Relaxed structures from a DFT study of interstitial H in amorphous In-Ga-Zn oxide (In:Ga:Zn = 2:1:3)

They can include metastable forms and reference structures, such as a clean host or a free molecule. Learned potentials proposed many of the starting structures, and made any amorphous part.

A periodic cell (Ga12HIn24O90Zn36, charge -1), relaxed in r2SCAN:
163
Lattice="12.759 0 0 0 12.759 0 0 0 12.759" pbc="T T T"
Zn 4.648 3.384 0.144
O 3.309 1.955 0.204
O 7.281 4.628 0.179
Zn 9.272 0.257 0.442
O 5.676 0.473 0.491
Zn 10.576 5.522 0.495
Zn 1.276 11.589 0.58
Ga 12.017 9.225 0.667
Zn 11.616 2.646 0.763
Ga 8.39 3.329 0.809
In 1.248 4.997 1.046
O 0.935 9.756 1.028
O 10.861 10.649 0.972
Zn 6.526 11.493 1.013
O 6.33 7.133 1.285
O 5.344 9.938 1.304
Zn 2.222 8.431 1.354
Zn 1.873 1.873 1.519
O 12.021 4.597 1.516
O 11.363 7.74 1.459
Zn 9.41 7.915 1.749
Zn 6.37 5.273 1.782
H 3.883 6.313 1.76
O 1.062 0.176 1.889
O 9.254 5.984 1.873
O 5.317 3.475 1.989
O 1.466 6.782 2.187
O 9.068 12.495 2.285
In 5.681 1.325 2.394
O 8.19 2.572 2.472
Zn 5.721 8.435 2.529
O 1.764 3.609 2.627
Zn 4.225 10.725 2.642
Ga 10.054 10.997 2.605
O 11.472 2.021 2.712
O 5.794 11.951 2.922
O 3.616 1.383 3.004
Zn 12.458 7.339 2.972
O 3.474 8.631 2.971
O 9.156 9.429 2.953
Zn 9.68 1.379 3.06
Ga 3.096 6.74 3.187
Zn 12.615 0.487 3.332
In 3.715 3.542 3.372
In 11.74 4.046 3.523
Ga 8.871 5.686 3.591
O 7.126 5.029 3.673
O 2.809 11.181 3.751
O 0.177 8.984 3.935
O 11.254 11.661 3.918
O 4.17 5.485 4.115
Ga 2.842 0.21 4.197
O 12.125 5.971 4.238
O 6.429 8.18 4.301
O 6.317 1.49 4.407
O 9.704 4.274 4.538
In 7.849 3.015 4.584
Zn 5.978 6.293 4.562
In 2.14 9.347 4.662
O 1.244 0.923 4.819
O 9.219 6.99 4.808
O 2.284 7.145 4.946
In 8.455 8.926 4.894
Ga 11.958 10.125 4.937
O 9.396 1.44 5.039
In 6.141 12.086 4.95
O 8.029 11.136 5.178
O 12.356 3.299 5.318
O 3.58 3.066 5.444
O 4.078 0.065 5.633
In 9.829 12.16 5.66
In 1.549 3.035 5.755
O 10.374 9.894 5.832
In 0.486 6.416 5.899
O 0.541 10.917 5.885
Zn 10.908 2.26 6.041
Zn 3.51 5.837 6.013
Zn 9.989 5.742 6.074
O 5.529 10.308 6.249
In 5.228 1.924 6.254
O 6.759 3.374 6.325
Zn 0.638 0.032 6.524
O 5.353 6.39 6.454
O 11.456 0.397 6.648
Zn 5.756 8.356 6.556
O 2.746 9.505 6.653
O 1.904 5.052 6.826
O 12.712 8.251 6.94
O 7.775 8.663 6.935
O 6.41 0.035 7.041
O 11.548 5.789 7.141
In 3.791 11.225 7.058
Zn 6.675 5.057 7.186
In 7.408 10.827 7.275
O 0.98 2.132 7.529
O 8.57 5.558 7.55
In 0.945 9.936 7.745
O 9.338 11.623 7.755
O 10.689 2.848 7.901
Zn 10.391 9.907 7.852
O 2.03 12.207 7.965
O 4.538 1.804 8.246
Ga 11.753 7.264 8.194
Zn 8.278 7.395 8.36
Zn 9.385 4.09 8.492
O 5.375 8.172 8.607
In 10.902 0.099 8.676
Ga 12.364 2.805 8.674
O 10.193 8.134 8.734
O 11.921 10.868 8.696
Zn 5.543 0.17 8.809
In 2.492 1.454 8.768
Zn 1.859 5.01 8.88
O 5.835 4.944 8.972
O 4.383 11.113 9.124
Ga 4.944 6.567 9.348
O 7.239 10.328 9.252
Zn 4.717 3.356 9.511
O 0.2 6.966 9.494
O 0.206 4.213 9.586
O 3.138 6.311 9.638
Ga 5.546 9.727 9.608
O 12.373 1.241 9.661
O 2.786 3.376 9.741
O 1.691 9.63 9.688
O 9.434 0.712 10.023
O 8.731 3.571 10.191
O 7.969 6.935 10.323
In 2.322 11.459 10.334
O 6.452 0.11 10.402
In 8.219 11.782 10.392
O 2.915 0.64 10.59
O 9.834 10.343 10.712
Zn 11.802 10.69 10.677
In 7.138 4.818 10.834
Zn 12.339 5.53 10.777
In 9.95 7.959 10.891
In 1.095 8.113 10.977
Ga 9.545 2.2 11.233
O 5.645 3.195 11.212
O 5.409 6.341 11.215
O 5.692 9.31 11.367
Zn 2.225 2.868 11.542
O 10.702 6.14 11.461
O 0.43 11.802 11.488
Zn 12.61 0.906 11.58
O 11.963 8.904 11.571
Zn 6.428 1.468 11.678
In 3.34 6.24 11.767
O 1.067 6.183 11.987
In 6.824 7.713 12.104
Zn 3.912 0.283 12.349
O 10.788 1.136 12.346
O 2.899 8.234 12.258
O 3.107 11.287 12.382
O 8.153 1.792 12.476
Zn 4.199 9.706 12.477
O 0.607 2.471 12.58
Zn 9.323 10.222 12.618
O 8.025 11.6 12.565
O 3.033 4.491 12.714
O 8.775 8.377 12.665
O 10.022 3.604 12.756

A periodic cell (Ga12HIn24O90Zn36, charge -1), relaxed in HSE06:
163
Lattice="12.759 0 0 0 12.759 0 0 0 12.759" pbc="T T T"
O 3.306 1.953 0.187
Zn 4.632 3.388 0.153
O 7.29 4.61 0.179
Zn 9.267 0.25 0.447
O 5.661 0.472 0.503
Zn 10.578 5.51 0.502
Zn 1.27 11.581 0.57
Ga 12.007 9.232 0.677
Zn 11.624 2.646 0.759
Ga 8.41 3.327 0.811
O 0.928 9.75 1.023
O 10.841 10.64 0.983
Zn 6.509 11.495 1.017
In 1.258 5.015 1.052
O 6.347 7.126 1.249
Zn 2.214 8.422 1.346
O 5.335 9.936 1.306
Zn 1.868 1.874 1.5
O 12.038 4.598 1.523
O 11.366 7.757 1.483
Zn 9.413 7.919 1.743
Zn 6.393 5.269 1.777
H 3.894 6.352 1.763
O 1.052 0.178 1.871
O 9.262 5.988 1.884
O 5.305 3.451 2
O 1.473 6.781 2.194
O 9.081 12.505 2.291
In 5.606 1.298 2.404
O 8.261 2.623 2.488
Zn 5.776 8.431 2.496
O 1.786 3.617 2.594
Ga 10.04 10.996 2.615
O 11.487 2.031 2.713
Zn 4.217 10.689 2.677
O 5.767 11.94 2.943
O 3.585 1.383 3.02
Zn 12.466 7.343 2.987
O 3.442 8.654 2.981
O 9.138 9.433 2.957
Zn 9.699 1.384 3.073
Ga 3.095 6.765 3.197
Zn 12.634 0.502 3.328
In 3.706 3.551 3.371
In 11.742 4.05 3.524
Ga 8.873 5.682 3.596
O 7.128 5.038 3.668
O 2.799 11.184 3.781
O 11.236 11.654 3.929
O 0.172 8.99 3.959
O 4.154 5.491 4.107
Ga 2.842 0.207 4.222
O 12.156 5.958 4.242
O 6.444 8.176 4.278
O 6.313 1.487 4.383
O 9.707 4.28 4.544
In 7.846 3.01 4.566
Zn 5.971 6.296 4.558
In 2.125 9.355 4.668
O 1.246 0.916 4.835
O 9.217 6.99 4.806
In 8.458 8.921 4.896
Ga 11.946 10.132 4.946
O 9.392 1.441 5.045
O 2.28 7.159 4.956
In 6.154 12.089 4.954
O 8.033 11.139 5.178
O 12.372 3.277 5.295
O 3.565 3.048 5.428
O 4.09 0.062 5.642
In 9.824 12.166 5.663
In 1.547 3.031 5.772
O 10.366 9.884 5.834
In 0.489 6.423 5.905
O 0.513 10.917 5.91
Zn 10.907 2.268 6.046
Zn 3.506 5.856 6.004
Zn 9.985 5.739 6.077
In 5.227 1.921 6.235
O 6.744 3.371 6.288
O 5.536 10.311 6.254
O 5.359 6.387 6.449
Zn 0.623 0.029 6.532
Zn 5.771 8.354 6.572
O 2.732 9.529 6.646
O 11.44 0.403 6.66
O 1.903 5.051 6.812
O 7.783 8.668 6.935
O 6.425 0.036 7.024
O 12.732 8.249 6.959
O 11.553 5.818 7.131
In 3.795 11.22 7.053
Zn 6.671 5.036 7.188
In 7.412 10.829 7.265
O 0.996 2.139 7.547
O 8.567 5.547 7.554
In 0.944 9.939 7.748
O 9.335 11.624 7.737
O 10.705 2.886 7.893
Zn 10.389 9.908 7.851
O 2.041 12.213 7.957
O 4.553 1.803 8.227
Ga 11.762 7.271 8.202
Zn 8.298 7.384 8.36
Zn 9.379 4.083 8.513
O 5.381 8.162 8.617
In 10.885 0.09 8.673
Ga 12.367 2.805 8.679
O 11.913 10.875 8.697
Zn 5.565 0.169 8.797
In 2.521 1.444 8.751
O 10.2 8.13 8.751
Zn 1.879 4.982 8.868
O 5.846 4.938 8.98
O 4.391 11.107 9.104
O 7.228 10.359 9.239
Ga 4.955 6.557 9.355
Zn 4.728 3.341 9.518
O 0.189 6.99 9.516
O 0.214 4.217 9.579
O 3.154 6.289 9.633
Ga 5.55 9.728 9.597
O 12.331 1.244 9.652
O 2.797 3.354 9.732
O 1.67 9.641 9.693
O 9.425 0.7 10.021
O 8.719 3.561 10.205
O 7.972 6.918 10.334
In 2.305 11.46 10.333
O 6.46 0.125 10.399
In 8.209 11.783 10.403
O 2.912 0.624 10.564
O 9.822 10.35 10.708
Zn 11.796 10.682 10.672
In 7.131 4.803 10.847
Zn 12.36 5.538 10.781
In 9.956 7.941 10.9
In 1.081 8.128 10.989
Ga 9.538 2.186 11.237
O 5.645 3.191 11.224
O 5.406 6.336 11.216
O 5.695 9.297 11.351
Zn 2.219 2.878 11.539
O 10.718 6.141 11.471
O 0.424 11.803 11.48
Zn 12.591 0.904 11.566
O 11.955 8.907 11.585
Zn 6.437 1.466 11.694
In 3.333 6.249 11.751
O 1.077 6.2 11.997
In 6.831 7.708 12.079
O 2.894 8.233 12.246
Zn 3.904 0.282 12.325
O 10.776 1.134 12.34
O 3.107 11.282 12.359
O 8.157 1.791 12.491
Zn 4.206 9.704 12.465
O 0.6 2.462 12.559
Zn 9.318 10.218 12.606
O 8.018 11.594 12.57
O 3.03 4.511 12.704
O 8.777 8.372 12.65
O 10.032 3.598 12.75

A periodic cell (Ga12HIn24O90Zn36, charge -1), relaxed in r2SCAN:
163
Lattice="12.759 0 0 0 12.759 0 0 0 12.759" pbc="T T T"
Zn 4.473 3.522 0.113
O 7.205 4.678 0.222
Zn 9.191 0.269 0.435
O 5.63 0.438 0.468
O 3.294 1.914 0.452
Zn 10.598 5.549 0.514
Ga 12.03 9.095 0.527
Zn 1.24 11.545 0.552
Zn 11.489 2.63 0.75
Ga 8.3 3.37 0.848
O 10.964 10.588 0.936
Zn 6.488 11.433 0.931
In 1.167 5.015 1.143
O 0.876 9.739 1.053
Zn 1.475 1.954 1.322
O 7.135 7.402 1.268
O 11.362 7.612 1.339
O 5.321 9.886 1.298
H 3.577 1.645 1.373
Zn 2.216 8.512 1.389
O 11.973 4.509 1.526
Zn 9.16 7.83 1.624
O 0.937 0.204 1.782
Zn 6.339 5.521 1.753
O 4.606 6.639 1.838
O 5.299 3.395 1.921
O 9.361 5.853 1.958
O 1.637 6.757 2.169
O 9.092 12.421 2.249
In 5.883 1.332 2.382
Zn 5.814 8.301 2.382
O 8.079 2.486 2.476
O 1.818 3.551 2.485
Ga 10.095 10.914 2.541
O 11.397 1.996 2.702
Zn 4.271 10.686 2.682
Zn 12.427 7.354 2.889
O 9.236 9.345 2.94
O 5.866 11.938 2.897
O 3.737 1.339 2.951
O 3.356 8.735 3.014
Zn 9.617 1.31 3.068
Zn 12.582 0.453 3.32
In 3.752 3.491 3.34
Ga 3.209 6.838 3.251
In 11.583 4.029 3.537
O 7.079 5.042 3.639
Ga 8.819 5.705 3.639
O 2.801 11.236 3.698
O 11.251 11.632 3.889
O 0.145 8.902 3.97
O 4.077 5.434 4.14
O 12.229 5.922 4.107
Ga 2.867 0.248 4.152
O 6.421 8.149 4.237
O 6.323 1.481 4.461
In 7.806 3.021 4.627
O 9.627 4.261 4.599
Zn 5.923 6.281 4.562
In 2.107 9.425 4.665
O 1.239 0.919 4.765
O 9.201 6.979 4.866
In 8.405 8.911 4.853
Ga 11.937 10.104 4.91
In 6.137 12.082 4.942
O 9.359 1.406 5.038
O 2.316 7.211 4.985
O 8.018 11.12 5.186
O 12.31 3.251 5.28
O 3.526 2.993 5.393
O 4.076 0.072 5.609
In 1.507 3.041 5.733
In 9.83 12.125 5.653
In 0.478 6.469 5.796
O 10.37 9.887 5.83
O 0.559 10.9 5.817
Zn 10.868 2.222 6.03
Zn 3.467 5.873 6.032
Zn 9.895 5.722 6.16
O 5.527 10.291 6.25
In 5.184 1.922 6.277
O 6.683 3.415 6.354
O 5.311 6.408 6.44
Zn 0.641 0.025 6.486
Zn 5.712 8.348 6.614
O 2.777 9.551 6.644
O 11.45 0.376 6.659
O 1.845 5.059 6.78
O 7.749 8.653 6.934
O 0.021 8.239 6.962
O 6.347 0.012 7.069
O 11.559 5.802 7.05
In 3.816 11.269 7.054
Zn 6.558 5.08 7.274
In 7.391 10.816 7.277
O 0.961 2.121 7.505
O 8.49 5.537 7.591
In 0.993 9.956 7.72
Zn 10.401 9.885 7.836
O 9.332 11.602 7.757
O 10.634 2.893 7.86
O 2.022 12.214 7.966
Ga 11.799 7.232 8.152
O 4.47 1.846 8.268
Zn 8.245 7.409 8.363
Zn 9.273 4.037 8.515
Ga 12.297 2.737 8.602
O 11.978 10.827 8.617
In 10.908 0.002 8.704
O 10.247 8.101 8.695
O 5.332 8.175 8.676
Zn 5.477 0.217 8.841
In 2.424 1.472 8.839
Zn 1.776 5.133 8.791
O 5.692 5.032 9.063
O 4.38 11.124 9.125
O 7.258 10.323 9.266
O 0.232 6.761 9.446
Ga 4.793 6.647 9.543
O 12.396 1.185 9.611
Zn 4.619 3.397 9.562
O 0.136 4.09 9.628
Ga 5.55 9.758 9.615
O 2.685 3.469 9.683
O 2.981 6.47 9.664
O 1.7 9.571 9.688
O 9.434 0.793 9.975
O 8.601 3.582 10.211
O 8.007 6.969 10.288
In 2.372 11.408 10.325
In 8.241 11.836 10.335
O 6.48 0.162 10.373
O 3.026 0.587 10.576
O 9.983 10.511 10.585
Zn 12.004 10.526 10.585
In 1.548 7.75 10.723
Zn 12.191 5.477 10.754
In 10.087 7.944 10.821
In 7.066 4.884 10.877
Ga 9.46 2.232 11.247
O 5.551 3.203 11.25
Zn 1.437 3.591 11.159
O 5.483 6.474 11.328
O 10.595 6.057 11.438
O 12.123 8.733 11.443
O 5.679 9.391 11.385
O 0.473 11.787 11.436
Zn 12.513 0.826 11.538
Zn 6.367 1.49 11.68
O 1.125 5.525 11.885
In 7.003 7.897 11.998
Zn 3.91 0.268 12.287
O 10.731 1.135 12.335
O 2.931 8.009 12.344
O 0.493 2.492 12.434
O 3.097 11.236 12.388
O 8.083 1.81 12.506
O 8.989 8.52 12.49
Zn 4.148 9.617 12.503
Zn 9.503 10.369 12.474
O 8.023 11.577 12.503
In 3.82 6.053 12.638
O 9.928 3.61 12.755

A periodic cell (Ga12HIn24O90Zn36, charge -1), relaxed in HSE06:
163
Lattice="12.759 0 0 0 12.759 0 0 0 12.759" pbc="T T T"
O 9.875 3.579 0.099
Zn 4.51 3.539 0.172
O 7.17 4.667 0.264
Zn 9.169 0.269 0.431
O 3.303 1.907 0.423
O 5.606 0.407 0.51
Ga 11.948 9.131 0.523
Zn 1.228 11.523 0.52
Zn 10.539 5.47 0.59
Zn 11.466 2.598 0.76
Ga 8.235 3.337 0.898
O 0.848 9.698 0.932
O 10.907 10.631 0.93
Zn 6.5 11.422 0.923
In 1.157 4.968 1.171
O 7.166 7.519 1.169
H 3.592 1.644 1.331
Zn 1.492 1.899 1.318
Zn 2.152 8.467 1.349
O 5.298 9.908 1.294
O 11.333 7.649 1.361
O 11.968 4.493 1.572
Zn 9.173 7.928 1.558
Zn 6.486 5.682 1.75
O 0.924 0.158 1.778
O 4.678 6.698 1.873
O 5.29 3.279 1.97
O 9.296 5.96 1.96
O 1.658 6.715 2.144
O 9.056 12.454 2.249
In 5.801 1.255 2.435
Zn 5.866 8.357 2.366
O 8.096 2.493 2.527
O 1.83 3.512 2.47
Ga 10.039 10.944 2.525
O 11.408 1.977 2.709
Zn 4.252 10.675 2.704
Zn 12.39 7.336 2.907
O 9.206 9.375 2.939
O 5.849 11.897 2.949
O 3.681 1.299 2.973
O 3.29 8.737 2.977
Zn 9.624 1.309 3.098
Ga 3.213 6.847 3.238
Zn 12.587 0.432 3.323
In 3.74 3.465 3.342
In 11.6 3.993 3.569
O 7.105 5.089 3.623
Ga 8.85 5.737 3.659
O 2.795 11.215 3.747
O 0.131 8.911 3.942
O 11.212 11.638 3.886
O 4.061 5.422 4.111
O 12.258 5.893 4.123
Ga 2.85 0.221 4.2
O 6.46 8.151 4.215
O 6.332 1.45 4.475
Zn 5.909 6.29 4.537
In 7.808 3.022 4.608
O 9.64 4.273 4.58
In 2.078 9.406 4.649
O 1.222 0.883 4.809
O 9.24 6.992 4.895
In 8.432 8.914 4.859
Ga 11.92 10.117 4.871
O 2.308 7.201 4.972
In 6.162 12.065 4.974
O 9.362 1.41 5.06
O 8.035 11.116 5.199
O 12.316 3.205 5.293
O 3.509 2.961 5.382
O 4.088 0.058 5.634
In 9.835 12.134 5.683
In 1.5 2.982 5.754
In 0.49 6.441 5.816
O 10.377 9.852 5.805
O 0.531 10.886 5.806
Zn 3.47 5.868 6
Zn 10.857 2.201 6.093
In 5.191 1.917 6.249
Zn 9.93 5.711 6.178
O 6.664 3.426 6.297
O 5.545 10.288 6.272
O 5.317 6.407 6.424
Zn 0.564 12.754 6.539
Zn 5.745 8.341 6.621
O 2.765 9.549 6.613
O 11.398 0.369 6.766
O 1.861 5.018 6.752
O 7.769 8.66 6.949
O 0.095 8.189 7.004
In 3.808 11.243 7.03
O 6.381 0.007 7.075
O 11.587 5.836 7.086
Zn 6.577 5.072 7.254
In 7.411 10.805 7.29
O 0.966 2.11 7.551
O 8.501 5.533 7.586
In 1.002 9.946 7.694
O 9.335 11.559 7.714
O 10.661 3.016 7.848
Zn 10.434 9.859 7.793
O 2.023 12.199 7.962
O 4.496 1.856 8.232
Ga 11.844 7.243 8.206
Zn 8.306 7.392 8.346
Ga 12.274 2.71 8.63
Zn 9.271 4.053 8.573
O 12.008 10.764 8.572
Zn 1.856 4.971 8.745
O 10.268 8.095 8.748
O 5.369 8.189 8.684
Zn 5.481 0.21 8.806
In 2.479 1.445 8.796
In 10.768 12.672 8.861
O 5.732 5.019 9.055
O 4.365 11.121 9.083
O 7.253 10.422 9.3
O 3.038 6.422 9.498
Ga 4.855 6.632 9.507
O 12.247 1.172 9.627
Zn 4.666 3.374 9.561
O 0.202 4.072 9.611
O 0.189 6.853 9.6
Ga 5.556 9.795 9.592
O 2.735 3.408 9.693
O 1.722 9.571 9.677
O 9.221 0.993 9.869
O 8.609 3.693 10.285
O 8.043 6.942 10.296
In 2.365 11.419 10.305
In 8.117 12.014 10.373
O 6.284 0.169 10.454
Zn 12.051 10.523 10.523
O 10.096 11.162 10.488
O 3.011 0.585 10.551
In 1.777 7.713 10.571
Zn 12.336 5.441 10.835
In 7.038 4.898 10.925
In 10.098 7.706 10.857
Zn 1.475 3.493 11.171
Ga 9.399 2.271 11.26
O 5.553 3.234 11.27
O 5.506 6.502 11.302
O 5.653 9.409 11.354
O 0.493 11.795 11.405
Zn 12.463 0.802 11.532
O 10.684 5.901 11.502
O 11.814 8.853 11.453
Zn 6.312 1.518 11.746
O 1.253 5.39 11.922
In 7.026 7.981 11.915
Zn 9.629 10.456 12.24
Zn 3.917 0.247 12.254
O 10.669 1.155 12.285
O 2.96 7.974 12.305
O 9.005 8.635 12.35
O 3.091 11.227 12.351
O 8.037 1.814 12.525
O 0.473 2.441 12.452
Zn 4.144 9.622 12.5
O 8.033 11.563 12.489
In 3.899 6.064 12.703

A periodic cell (Ga12In24O90Zn36), relaxed in r2SCAN:
162
Lattice="12.759 0 0 0 12.759 0 0 0 12.759" pbc="T T T"
O 3.141 2.303 0.035
O 10.013 3.601 0.034
Zn 4.641 3.503 0.162
O 7.319 4.678 0.189
Zn 9.226 0.247 0.43
O 5.556 0.518 0.45
Zn 10.6 5.492 0.543
Ga 12.122 9.204 0.592
Zn 1.299 11.605 0.575
Zn 11.575 2.627 0.781
Ga 8.368 3.327 0.819
O 3.561 5.036 0.875
O 10.902 10.582 0.917
Zn 6.44 11.521 0.887
In 1.353 4.898 1.219
O 0.958 9.813 1.165
O 6.076 7.103 1.254
O 5.296 9.953 1.262
Zn 1.838 1.877 1.434
O 11.473 7.72 1.415
Zn 2.248 8.488 1.385
O 12.063 4.595 1.56
Zn 6.323 5.263 1.773
Zn 9.529 7.933 1.765
O 1.14 0.175 1.921
O 9.298 6.025 1.903
O 5.442 3.39 1.989
O 1.583 6.774 2.186
O 9.119 12.462 2.259
In 5.794 1.32 2.393
O 8.187 2.525 2.473
Zn 5.686 8.466 2.527
Zn 4.265 10.826 2.587
Ga 10.133 10.983 2.562
O 11.473 2.006 2.72
O 1.727 3.503 2.76
O 3.684 1.39 2.938
O 5.878 11.962 2.884
Zn 12.482 7.329 2.971
O 3.51 8.564 2.965
O 9.272 9.415 2.981
Zn 9.689 1.345 3.063
In 3.763 3.562 3.243
Zn 12.645 0.51 3.325
Ga 2.952 6.833 3.426
In 11.738 4.035 3.551
Ga 8.88 5.698 3.607
O 7.141 5.033 3.653
O 2.864 11.195 3.721
O 4.197 5.581 3.843
O 11.303 11.655 3.891
O 0.229 8.923 3.998
Ga 2.871 0.243 4.125
O 12.272 5.947 4.235
O 6.479 8.208 4.257
O 6.356 1.474 4.435
O 9.715 4.28 4.547
Zn 6 6.332 4.493
In 7.873 3.011 4.59
In 2.16 9.442 4.703
O 1.292 0.947 4.801
O 9.258 6.987 4.834
In 8.486 8.925 4.896
Ga 11.982 10.133 4.899
In 6.176 12.087 4.941
O 9.408 1.413 5.039
O 2.326 7.183 5.125
O 8.053 11.119 5.191
O 12.355 3.276 5.334
O 3.63 3.272 5.39
O 4.091 0.119 5.589
In 1.572 3.043 5.688
In 9.85 12.131 5.664
O 10.424 9.886 5.834
O 0.587 10.929 5.827
Zn 10.916 2.225 6.036
Zn 3.571 5.631 6.005
In 0.503 6.429 5.964
Zn 9.979 5.738 6.123
In 5.221 1.963 6.224
O 5.545 10.298 6.222
O 6.773 3.386 6.324
O 5.35 6.354 6.356
Zn 0.681 0.062 6.505
Zn 5.746 8.339 6.546
O 11.483 0.361 6.639
O 2.796 9.575 6.66
O 1.909 5.038 6.867
O 7.781 8.637 6.942
O 6.385 12.755 7.05
O 0.019 8.227 7.08
In 3.851 11.292 7.055
Zn 6.663 5.07 7.186
O 11.561 5.777 7.17
In 7.407 10.804 7.287
O 1.006 2.142 7.484
O 8.564 5.543 7.58
In 0.981 10.004 7.714
Zn 10.428 9.85 7.846
O 9.354 11.567 7.775
O 10.687 2.82 7.893
O 2.057 12.238 7.948
O 4.538 1.846 8.221
Ga 11.796 7.209 8.278
Zn 8.289 7.389 8.384
Zn 9.373 4.047 8.486
Ga 12.364 2.747 8.638
O 5.351 8.159 8.585
In 10.931 0.042 8.665
O 11.949 10.828 8.693
Zn 5.545 0.213 8.819
In 2.491 1.511 8.772
O 10.242 8.088 8.778
Zn 1.808 5.07 8.917
O 5.774 4.991 8.952
O 4.421 11.131 9.122
O 7.258 10.277 9.274
Ga 4.891 6.6 9.4
Zn 4.718 3.374 9.519
O 0.293 6.751 9.531
O 12.429 1.168 9.614
O 1.803 9.665 9.614
Ga 5.542 9.715 9.597
O 2.795 3.465 9.728
O 0.224 4.051 9.691
O 3.074 6.435 9.802
O 9.465 0.682 10.005
O 8.725 3.558 10.197
In 2.369 11.491 10.324
O 6.53 0.151 10.362
O 7.991 6.932 10.353
In 8.256 11.755 10.359
O 2.99 0.652 10.537
In 1.32 8.045 10.744
O 9.89 10.258 10.747
Zn 11.864 10.603 10.668
In 7.146 4.829 10.836
Zn 12.373 5.392 10.889
In 9.958 7.928 10.93
Ga 9.515 2.171 11.225
O 5.636 3.24 11.23
O 5.435 6.313 11.218
O 5.599 9.236 11.35
Zn 1.831 3.187 11.408
Zn 12.54 0.838 11.55
O 10.795 6.149 11.522
O 12.185 8.812 11.514
O 0.456 11.767 11.48
Zn 6.392 1.482 11.658
O 1.369 5.34 11.928
In 3.439 6.142 11.932
In 6.807 7.704 12.143
Zn 3.78 0.52 12.337
O 10.741 1.115 12.332
O 2.809 8.149 12.272
Zn 4.127 9.736 12.441
O 3.124 11.376 12.393
O 8.117 1.795 12.479
O 8.002 11.576 12.527
O 0.507 2.377 12.578
Zn 9.309 10.206 12.635
O 8.76 8.35 12.709
